Relaxed structures: Pm-3m TmIn3(100) on Fm-3m BaS(100)

1 cell of TmIn3(100) on 1 of BaS(100), with [001] along [011]; the film is strained by −0.8% and −0.8% in the plane and +0.9% along its normal. The learned potential PET-MAD placed the film on the substrate, for up to three pairs of terminations. DFT then relaxed up to 6 Å on each side of the interface, with the rest of the substrate held and the rest of the film rigid, and the same atoms of each slab alone.

The interface (6 Ba, 9 In, 6 S and 3 Tm atoms), relaxed in r2SCAN+rVV10:
24
Lattice="4.517 0 0 0 4.517 0 0 0 44.8" pbc="T T F"
S 0.002 0.002 6.998
Ba 2.262 2.259 6.992
Ba 0.004 0.004 10.133
S 2.26 2.264 10.124
S 0 0 13.341
Ba 2.259 2.259 13.341
Ba 0 0 16.535
S 2.259 2.259 16.535
Ba 2.253 2.245 19.735
S 4.512 4.504 19.722
Ba 4.507 4.489 22.861
S 2.248 2.23 23.085
Tm 2.245 2.223 25.836
In 4.502 4.48 26.172
In 4.502 2.22 28.286
In 2.243 4.478 28.286
Tm 2.243 2.218 30.623
In 4.501 4.476 30.637
In 4.501 2.217 32.914
In 2.243 4.476 32.914
Tm 2.242 2.215 35.2
In 4.501 4.477 35.335
In 4.503 2.213 37.708
In 2.247 4.472 37.707

The strained slab of Pm-3m TmIn3(100) alone (9 In and 3 Tm atoms), relaxed in r2SCAN+rVV10:
12
Lattice="4.517 0 0 0 4.517 0 0 0 25.6" pbc="T T F"
In 4.493 4.463 6.964
Tm 2.234 2.204 7.17
In 4.493 2.204 9.336
In 2.235 4.463 9.336
Tm 2.235 2.204 11.647
In 4.494 4.463 11.666
In 4.494 2.204 13.941
In 2.236 4.463 13.941
Tm 2.235 2.202 16.227
In 4.494 4.464 16.362
In 4.496 2.2 18.735
In 2.24 4.459 18.734

The interface (6 Ba, 9 In, 6 S and 3 Tm atoms), relaxed in r2SCAN+rVV10:
24
Lattice="4.517 0 0 0 4.517 0 0 0 44.8" pbc="T T F"
S 0.002 0.002 6.92
Ba 2.262 2.259 6.914
S 2.26 2.264 10.046
Ba 0.004 0.004 10.054
S 0 0 13.263
Ba 2.259 2.259 13.263
Ba 0 0 16.457
S 2.259 2.259 16.457
Ba 2.26 2.251 19.661
S 0.001 4.51 19.667
S 2.261 2.245 22.854
Ba 0.002 4.505 22.854
In 2.27 2.23 25.757
In 0.012 4.485 26.263
In 0.012 2.224 28.412
Tm 2.27 4.482 28.476
In 2.27 2.223 30.733
In 0.012 4.482 30.799
In 0.012 2.223 33.05
Tm 2.27 4.482 33.05
In 2.267 2.223 35.405
In 0.009 4.48 35.405
Tm 2.267 4.481 37.663
In 0.009 2.223 37.798

The strained slab of Pm-3m TmIn3(100) alone (9 In and 3 Tm atoms), relaxed in r2SCAN+rVV10:
12
Lattice="4.517 0 0 0 4.517 0 0 0 25.6" pbc="T T F"
In 2.276 2.228 6.94
In 0.016 4.486 6.939
In 0.015 2.23 9.274
Tm 2.273 4.488 9.421
In 2.273 2.229 11.688
In 0.014 4.488 11.688
In 0.015 2.23 13.987
Tm 2.274 4.489 13.987
In 2.27 2.23 16.342
In 0.013 4.487 16.341
Tm 2.27 4.488 18.6
In 0.012 2.229 18.735
